Relaxed structures from a DFT study of randomly placed Nb atoms on Al sites in Al3Nb (I4/mmm); D022 structure, 3.1 per 100 lattice sites, or 4% of the Al sites

They can include metastable forms, forms that only their symmetry keeps from distorting, and reference structures, such as a clean host or a free molecule. Many lattices were held, and may come from another functional. Learned potentials proposed many of the starting structures, and made any amorphous part.

A periodic cell (138 Al and 54 Nb atoms), relaxed in PBEsol with the lattice free:
192
Lattice="-7.6798 7.7028 -8.5808 3.8553 11.576 8.5865 11.5143 3.8613 -8.567" pbc="T T T"
Al 1.926 11.559 -15.016
Nb 1.909 9.627 -12.861
Nb 5.773 9.658 -12.865
Al 3.832 11.569 -12.869
Nb 5.761 13.496 -12.858
Nb 5.757 17.331 -12.845
Al 7.661 7.695 -12.742
Al 1.899 7.734 -10.719
Al -0.015 9.658 -10.732
Al 3.848 9.68 -10.739
Al 7.713 9.699 -10.713
Al 1.901 11.578 -10.736
Al 5.765 11.599 -10.71
Al 3.832 13.501 -10.725
Al 7.687 13.505 -10.709
Al 5.76 15.416 -10.709
Al 3.849 17.335 -10.714
Al 5.786 19.246 -10.703
Nb 5.809 7.685 -10.627
Nb 1.969 5.773 -8.575
Al 5.667 5.828 -8.59
Nb -3.847 7.701 -8.584
Nb -0.032 7.762 -8.581
Nb 3.816 7.872 -8.616
Al -1.936 9.651 -8.583
Al 1.881 9.711 -8.597
Al 5.778 9.722 -8.597
Al 9.678 9.731 -8.573
Nb -0.012 11.591 -8.582
Nb 3.83 11.61 -8.568
Nb 7.704 11.615 -8.554
Al 1.918 13.505 -8.587
Al 5.764 13.51 -8.564
Nb 0.012 15.412 -8.584
Nb 3.845 15.42 -8.566
Nb 7.685 15.426 -8.558
Al 1.936 17.333 -8.58
Al 5.771 17.335 -8.559
Nb 3.864 19.254 -8.567
Nb 7.688 19.266 -8.561
Al 5.807 21.161 -8.561
Al 9.622 5.813 -8.535
Nb 7.799 7.902 -8.52
Nb 7.566 5.787 -6.619
Al -0.013 5.782 -6.477
Nb 3.916 5.785 -6.529
Al 1.923 7.758 -6.472
Al 5.759 7.837 -6.464
Al 5.751 3.738 -6.441
Al -3.841 5.769 -6.434
Al 11.529 5.791 -6.442
Al -5.752 7.699 -6.436
Al -1.93 7.72 -6.445
Al 9.618 7.727 -6.424
Al -3.841 9.641 -6.434
Al 11.521 9.641 -6.413
Al -0.007 9.658 -6.435
Al 3.848 9.71 -6.415
Al 7.696 9.713 -6.395
Al -1.92 11.569 -6.429
Al 1.916 11.594 -6.43
Al 5.768 11.607 -6.417
Al 9.623 11.592 -6.412
Al -3.833 13.48 -6.403
Al 0.007 13.491 -6.427
Al 3.841 13.504 -6.421
Al 7.693 13.506 -6.421
Al -1.886 15.383 -6.425
Al 1.931 15.416 -6.425
Al 5.765 15.421 -6.415
Al 9.61 15.426 -6.41
Al 0.018 17.337 -6.442
Al 3.851 17.339 -6.413
Al 7.68 17.351 -6.409
Al 1.942 19.246 -6.41
Al 5.78 19.256 -6.402
Al 9.603 19.284 -6.414
Al 3.869 21.161 -6.404
Al 7.683 21.194 -6.409
Al 3.847 3.851 -4.358
Al 7.675 3.866 -4.391
Al 3.854 7.733 -4.367
Al 7.68 7.715 -4.402
Al 0.005 3.864 -4.282
Nb -1.893 5.802 -4.324
Nb 1.946 5.795 -4.335
Nb 5.761 5.796 -4.324
Nb 9.59 5.79 -4.321
Al -3.821 7.719 -4.291
Al 0.01 7.727 -4.32
Al 11.514 7.713 -4.292
Nb -1.914 9.646 -4.293
Nb 1.922 9.657 -4.289
Nb 5.767 9.683 -4.253
Nb 9.61 9.651 -4.27
Al -3.834 11.556 -4.275
Al 0.004 11.568 -4.284
Al 3.841 11.581 -4.267
Al 7.691 11.582 -4.264
Al 11.526 11.555 -4.283
Nb -1.91 13.48 -4.275
Nb 1.923 13.494 -4.274
Nb 5.758 13.501 -4.254
Nb 9.622 13.479 -4.292
Al -3.835 15.398 -4.298
Al 0.012 15.407 -4.283
Al 3.839 15.419 -4.262
Al 7.67 15.399 -4.254
Nb 1.921 17.338 -4.273
Nb 5.749 17.337 -4.26
Nb 9.55 17.321 -4.29
Al 0.012 19.27 -4.265
Al 3.848 19.264 -4.255
Nb 1.934 21.178 -4.256
Al 11.506 15.471 -4.161
Al 7.701 19.278 -4.196
Al 0.028 5.8 -2.169
Al 3.851 5.798 -2.157
Al 7.67 5.795 -2.155
Al -1.898 7.731 -2.161
Al 1.93 7.738 -2.164
Al 0.004 9.644 -2.153
Al 3.84 9.646 -2.162
Al 0.003 1.944 -2.116
Al 3.838 1.933 -2.141
Al -1.889 3.883 -2.139
Al 1.943 3.862 -2.145
Al 5.754 3.853 -2.143
Al 9.589 7.718 -2.147
Al 5.777 7.751 -2.148
Al 7.694 9.638 -2.138
Al 5.774 11.545 -2.127
Al 9.616 11.547 -2.138
Al -1.912 11.566 -2.142
Al 1.906 11.557 -2.139
Al -3.828 13.474 -2.137
Al 0.005 13.494 -2.137
Al 3.832 13.479 -2.121
Al 7.695 13.457 -2.128
Al 11.538 13.468 -2.144
Al -1.925 15.4 -2.13
Al 1.92 15.415 -2.129
Al 5.764 15.388 -2.108
Al 9.579 15.376 -2.126
Al 13.465 15.46 -2.107
Al -3.831 17.345 -2.115
Al 0.006 17.345 -2.133
Al 3.839 17.344 -2.101
Al 7.688 17.333 -2.112
Al 1.928 19.278 -2.127
Nb 11.457 17.412 -1.895
Al 1.927 1.936 0.002
Nb 0.046 3.896 -0.001
Nb 3.845 3.875 0.002
Al 1.933 5.79 0.004
Al 5.766 5.791 -0.002
Nb 0.028 7.726 -0.019
Nb 3.841 7.725 0.032
Al 1.918 9.646 0.032
Al 5.767 9.631 0.041
Al -1.905 9.652 -0.004
Nb 7.693 11.535 0.013
Nb -0.003 11.57 -0.003
Al 5.755 13.441 0.037
Al 9.602 13.405 0.017
Al -1.911 13.49 0.02
Al 1.899 13.489 0.027
Nb 7.681 15.257 0.033
Nb 11.523 15.31 0.016
Nb 0 15.424 0.004
Nb 3.815 15.364 0.017
Al -1.907 17.344 0.015
Al 1.931 17.35 0.005
Nb -3.804 19.261 0.007
Nb 3.833 11.55 0.051
Al 1.926 3.858 2.146
Al 0.005 9.647 2.134
Al 5.775 15.386 2.136
Al 1.894 7.676 2.151
Nb 3.833 9.637 2.166
Al 1.869 11.597 2.168
Al 5.787 11.575 2.17
Al 7.691 13.441 2.187
Al -0.009 13.505 2.161
Al 3.831 13.498 2.196
Al 1.906 15.431 2.159
Nb 1.939 9.636 4.271
Nb 5.753 9.635 4.274
Al 3.844 11.579 4.299
Nb 1.927 13.52 4.328
Nb 5.773 13.501 4.318
Al 5.759 11.584 6.459

A periodic cell (138 Al and 54 Nb atoms), relaxed in PBEsol with the lattice free:
192
Lattice="13.4945 -1.926 -4.2793 -1.9264 5.7736 -12.8317 5.7812 13.4715 4.2768" pbc="T T T"
Al 9.603 3.86 -14.966
Al 7.697 5.783 -14.973
Al 11.531 5.81 -14.981
Al 11.559 3.86 -12.932
Al 7.687 3.87 -12.833
Nb 2.05 5.773 -12.826
Nb 5.779 5.784 -12.832
Nb 9.619 5.791 -12.823
Al 3.892 7.744 -12.836
Al 7.702 7.707 -12.83
Al 11.554 7.699 -12.842
Nb 5.788 9.641 -12.843
Nb 9.635 9.616 -12.822
Nb 13.483 9.614 -12.839
Al 11.561 11.537 -12.836
Al 15.406 11.532 -12.834
Nb 13.489 13.455 -12.829
Al 15.381 15.355 -12.829
Al 11.554 1.969 -10.752
Nb 0.016 5.801 -10.828
Al 5.799 3.833 -10.69
Al 9.627 3.863 -10.713
Al 13.493 3.869 -10.699
Al 3.892 5.772 -10.678
Al 7.69 5.776 -10.692
Al 11.548 5.765 -10.702
Al 1.975 7.744 -10.698
Al 5.794 7.712 -10.689
Al 9.63 7.7 -10.685
Al 13.473 7.691 -10.699
Al 0 9.627 -10.723
Al 3.882 9.649 -10.687
Al 7.703 9.636 -10.688
Al 11.553 9.614 -10.695
Al 15.39 9.612 -10.698
Al 9.643 11.544 -10.694
Al 13.47 11.528 -10.698
Al 1.925 11.552 -10.697
Al 5.79 11.561 -10.694
Al 3.852 13.471 -10.691
Al 7.723 13.465 -10.695
Al 11.564 13.461 -10.696
Al 15.377 13.463 -10.679
Al 5.782 15.377 -10.667
Al 9.656 15.384 -10.697
Al 13.474 15.4 -10.698
Al 17.327 15.39 -10.683
Al 11.571 17.322 -10.703
Al 9.647 1.927 -8.585
Al 13.469 1.94 -8.574
Nb 11.561 3.842 -8.579
Nb 0.041 3.917 -8.621
Nb 7.732 3.855 -8.565
Al 1.931 5.794 -8.609
Al 9.646 5.764 -8.554
Al 13.476 5.771 -8.553
Nb -0.005 7.7 -8.592
Nb 15.389 7.698 -8.554
Al 1.925 9.634 -8.552
Al 13.458 9.601 -8.553
Nb 7.724 11.546 -8.558
Nb 11.56 11.549 -8.554
Nb 15.351 11.5 -8.565
Nb 3.846 11.559 -8.563
Al 5.783 13.461 -8.552
Al 9.644 13.462 -8.552
Al 13.486 13.469 -8.562
Nb 17.333 13.466 -8.565
Nb 7.726 15.356 -8.551
Nb 11.57 15.382 -8.561
Nb 15.356 15.441 -8.562
Al 5.784 17.296 -8.557
Al 9.676 17.277 -8.552
Al 5.809 1.916 -8.512
Nb 3.869 3.824 -8.537
Al 5.795 5.781 -8.502
Nb 3.868 7.711 -8.513
Nb 7.722 7.701 -8.515
Nb 11.548 7.69 -8.544
Al 5.787 9.628 -8.503
Al 9.648 9.633 -8.546
Nb 3.825 15.36 -8.529
Al 15.391 13.468 -6.451
Al 13.475 0.021 -6.43
Nb 3.863 1.913 -6.394
Al 7.745 1.92 -6.445
Al 11.568 1.919 -6.435
Al 9.664 3.836 -6.424
Al 13.485 3.848 -6.416
Al 1.898 3.886 -6.417
Al 5.826 3.859 -6.444
Al 7.764 5.736 -6.392
Al 3.823 5.75 -6.387
Al 11.579 5.765 -6.41
Al 15.405 5.774 -6.422
Al 1.924 7.696 -6.389
Nb 5.816 7.695 -6.36
Al 9.673 7.704 -6.364
Al 13.485 7.69 -6.407
Al 11.581 9.627 -6.407
Al 15.394 9.612 -6.42
Al 3.824 9.653 -6.411
Al 7.753 9.668 -6.387
Al 13.486 11.534 -6.422
Al 5.786 11.553 -6.437
Al 9.665 11.559 -6.409
Al 3.833 13.441 -6.403
Al 7.717 13.469 -6.417
Al 11.593 13.484 -6.424
Al 5.797 15.377 -6.414
Al 9.658 15.38 -6.434
Al 13.491 15.408 -6.423
Al 7.736 17.283 -6.432
Al 7.733 -0.01 -4.297
Al 11.533 0.031 -4.278
Nb 1.875 1.945 -4.28
Nb 5.816 1.923 -4.321
Nb 9.64 1.927 -4.291
Nb 13.471 1.945 -4.285
Al 3.825 3.831 -4.288
Al 11.583 3.838 -4.275
Al 7.739 3.852 -4.285
Al 15.417 3.858 -4.284
Nb 5.743 5.719 -4.273
Nb 9.7 5.727 -4.273
Nb 1.902 5.782 -4.258
Nb 13.494 5.775 -4.275
Al 3.848 7.702 -4.303
Al 11.579 7.697 -4.259
Al 15.417 7.691 -4.284
Nb 13.499 9.616 -4.272
Nb 17.333 9.618 -4.291
Nb 5.724 9.688 -4.284
Nb 9.708 9.676 -4.262
Al 7.737 11.535 -4.264
Al 15.423 11.54 -4.297
Al 3.809 11.565 -4.286
Al 11.609 11.562 -4.264
Nb 5.823 13.411 -4.291
Nb 13.528 13.468 -4.303
Nb 17.343 13.472 -4.34
Al 7.717 15.388 -4.256
Nb 7.706 7.703 -4.241
Nb 9.651 13.477 -4.25
Al 5.787 -0.01 -2.156
Al 7.716 1.929 -2.15
Al 9.672 7.703 -2.153
Al 17.334 11.542 -2.164
Al 3.837 13.442 -2.163
Al 15.436 13.47 -2.163
Al 5.783 15.381 -2.193
Al 3.869 1.949 -2.125
Al 11.554 1.928 -2.135
Al 9.653 3.842 -2.141
Al 13.49 3.843 -2.141
Al 1.926 3.864 -2.114
Al 5.763 3.858 -2.149
Al 3.833 5.784 -2.136
Al 7.733 5.759 -2.145
Al 11.579 5.763 -2.136
Al 15.412 5.764 -2.143
Al 5.758 7.704 -2.145
Al 13.499 7.691 -2.141
Al 17.338 7.684 -2.139
Al 3.82 9.619 -2.141
Al 7.727 9.646 -2.132
Al 11.592 9.628 -2.131
Al 15.42 9.61 -2.147
Al 5.76 11.549 -2.137
Al 13.521 11.54 -2.142
Al 9.672 11.562 -2.102
Al 7.687 13.432 -2.137
Al 11.62 13.451 -2.138
Al 1.932 1.945 -0.034
Nb 3.877 3.885 0.006
Al 5.786 5.788 -0.004
Al 9.647 5.779 -0.005
Nb 3.857 7.704 -0.004
Nb 7.716 7.697 -0.024
Nb 11.573 7.691 0
Al 5.771 9.616 0.002
Al 9.66 9.611 0.015
Al 13.499 9.615 -0.004
Nb 7.706 11.511 0.05
Nb 11.594 11.538 0.005
Nb 15.423 11.546 -0.014
Nb 19.168 11.539 0.004
Al 9.605 13.485 0.049
Al 5.784 13.449 0.07
Al 9.664 11.505 2.144
Al 5.753 11.507 2.154
Nb 7.714 13.459 2.256

A periodic cell (138 Al and 54 Nb atoms), relaxed in PBEsol with the lattice free:
192
Lattice="-1.9253 -13.4831 -4.2688 13.4979 -1.9279 -4.2726 5.7837 -5.7818 12.8132" pbc="T T T"
Nb 11.563 -15.393 -8.526
Al 9.655 -15.39 -6.391
Al 7.728 -13.474 -6.392
Al 11.566 -13.476 -6.4
Al 9.653 -11.568 -6.4
Al 11.567 -9.649 -6.403
Al 7.725 -15.407 -4.258
Al 11.587 -15.394 -4.26
Nb 1.903 -13.507 -4.282
Nb 5.804 -13.49 -4.255
Nb 9.645 -13.487 -4.261
Nb 13.447 -13.449 -4.261
Al 7.728 -11.571 -4.254
Al 11.571 -11.568 -4.253
Nb 5.741 -9.684 -4.25
Nb 9.697 -9.693 -4.261
Nb 13.486 -9.63 -4.263
Nb 7.758 -7.728 -4.292
Al 11.557 -7.714 -4.258
Nb 13.468 -5.791 -4.264
Al 11.582 -3.825 -4.253
Al 3.842 -11.584 -4.232
Nb 9.687 -5.724 -4.237
Al 5.806 -7.69 -2.182
Al 3.844 -5.77 -2.203
Al 5.823 -3.863 -2.167
Al 11.573 -17.341 -2.13
Al 5.799 -15.417 -2.134
Al 9.66 -15.403 -2.127
Al 13.477 -15.413 -2.146
Al -0.035 -13.5 -2.115
Al 3.877 -13.521 -2.12
Al 7.732 -13.495 -2.128
Al 11.573 -13.478 -2.121
Al 1.9 -11.58 -2.107
Al 5.802 -11.588 -2.134
Al 9.657 -11.579 -2.122
Al 13.5 -11.563 -2.135
Al 7.726 -9.668 -2.142
Al 11.584 -9.658 -2.125
Al -0.019 -9.632 -2.113
Nb 3.836 -9.61 -2.143
Al 1.872 -7.672 -2.14
Al 9.67 -7.729 -2.123
Al 13.501 -7.729 -2.135
Al 7.73 -5.769 -2.133
Al 11.599 -5.779 -2.106
Al 13.491 -3.853 -2.131
Al 9.666 -3.813 -2.101
Al 7.733 -1.901 -2.115
Al 5.795 -9.635 -0.052
Nb 15.415 -19.246 -0.01
Al 9.654 -17.339 0.006
Al 13.497 -17.334 -0.006
Nb 3.912 -15.456 0.001
Nb 7.732 -15.421 0
Nb 11.589 -15.409 0.008
Nb 1.917 -13.5 0.016
Al 5.811 -13.5 -0.009
Al 9.653 -13.493 0.007
Al 13.507 -13.487 -0.001
Nb 7.738 -11.565 0.012
Nb 11.579 -11.571 0.029
Nb 3.911 -11.529 -0.027
Al 13.522 -9.662 0.003
Al 1.922 -9.634 -0.039
Al 9.654 -9.648 0.007
Nb 11.614 -7.775 0.007
Nb 3.857 -7.691 -0.045
Nb 7.695 -7.746 -0.012
Al 1.898 -5.776 -0.011
Al 5.804 -5.775 -0.027
Nb 9.661 -5.779 0.011
Al 13.477 -5.809 0.001
Nb 3.842 -3.86 -0.028
Nb 15.374 -3.912 -0.002
Nb 7.687 -3.82 -0.004
Nb 11.621 -3.8 0.013
Al 1.907 -1.933 -0.037
Al 5.769 -1.916 -0.046
Al 13.501 -19.249 2.136
Al 7.724 -17.341 2.142
Al 11.58 -17.326 2.136
Al 15.422 -17.328 2.129
Al 1.926 -15.442 2.113
Al 5.805 -15.424 2.135
Al 9.647 -15.41 2.14
Al 13.502 -15.404 2.137
Al 3.89 -13.489 2.106
Al 7.721 -13.489 2.136
Al 11.577 -13.485 2.144
Al 15.43 -13.491 2.136
Al 9.648 -11.564 2.143
Al 13.506 -11.571 2.146
Al 1.927 -11.531 2.107
Al 5.806 -11.544 2.132
Al 11.584 -9.653 2.145
Al 3.869 -9.629 2.142
Al 7.715 -9.64 2.135
Al 15.437 -9.638 2.135
Al 1.921 -7.723 2.131
Al 5.797 -7.724 2.129
Al 9.65 -7.742 2.122
Al 13.507 -7.728 2.135
Al 3.854 -5.78 2.115
Al 7.699 -5.786 2.112
Al 11.601 -5.789 2.123
Al 15.415 -5.792 2.13
Al 1.905 -3.861 2.134
Al 5.796 -3.847 2.129
Al 9.659 -3.832 2.12
Al 3.846 -1.965 2.156
Nb 1.932 -13.484 4.238
Nb 5.781 -5.78 4.242
Nb 9.652 -5.793 4.247
Al 15.423 -19.256 4.281
Al 11.6 -19.232 4.284
Nb 5.784 -17.321 4.268
Nb 9.645 -17.328 4.259
Nb 13.505 -17.317 4.28
Nb 17.348 -17.342 4.259
Al 3.855 -15.409 4.26
Al 7.716 -15.405 4.273
Al 11.568 -15.407 4.282
Al 15.427 -15.414 4.276
Nb 5.777 -13.487 4.259
Nb 9.65 -13.48 4.284
Nb 13.504 -13.492 4.311
Nb 17.336 -13.487 4.276
Al 3.863 -11.561 4.264
Al 7.715 -11.56 4.274
Al 11.57 -11.558 4.285
Al 15.426 -11.557 4.27
Nb 1.938 -9.649 4.266
Nb 5.791 -9.629 4.282
Nb 9.64 -9.622 4.29
Nb 13.503 -9.64 4.292
Nb 17.342 -9.626 4.269
Al 3.86 -7.712 4.258
Al 7.712 -7.704 4.277
Al 11.58 -7.713 4.278
Al 15.424 -7.703 4.269
Nb 1.938 -5.79 4.262
Nb 13.497 -5.782 4.266
Al 3.855 -3.854 4.26
Al 7.736 -3.872 4.269
Al 9.665 -19.246 6.409
Al 11.556 -17.351 6.416
Al 3.842 -17.323 6.408
Al 7.718 -17.35 6.383
Al 5.774 -15.412 6.401
Al 9.631 -15.421 6.39
Al 13.505 -15.447 6.433
Al 3.847 -13.49 6.4
Al 7.712 -13.481 6.403
Al 11.541 -13.482 6.436
Al 15.461 -13.488 6.425
Al 5.763 -11.57 6.401
Al 9.634 -11.556 6.434
Al 13.52 -11.534 6.426
Al 17.346 -11.547 6.412
Al 3.852 -9.633 6.403
Al 7.676 -9.632 6.411
Al 11.583 -9.624 6.42
Al 15.441 -9.619 6.41
Al 5.763 -7.684 6.405
Al 9.639 -7.674 6.407
Al 13.515 -7.688 6.412
Al 17.342 -7.687 6.409
Al 3.846 -5.773 6.398
Al 7.709 -5.76 6.406
Al 11.579 -5.762 6.407
Al 5.787 -3.856 6.396
Al 5.766 -17.342 8.546
Al 5.753 -13.494 8.542
Nb 7.644 -11.596 8.526
Nb 11.596 -11.538 8.527
Al 5.755 -9.636 8.538
Nb 9.598 -9.567 8.517
Al 13.529 -9.621 8.547
Nb 11.651 -7.659 8.544
Nb 7.606 -7.642 8.548
Al 5.746 -5.739 8.542
Nb 7.701 -15.423 8.563
Al 9.632 -13.482 8.56
Nb 15.436 -7.697 8.552
Al 9.636 -5.799 8.584
Nb 9.621 -7.734 10.64
Al 5.747 -11.566 10.682
Al 7.642 -9.658 10.656
Al 5.749 -7.687 10.694
Al 7.667 -5.749 10.676
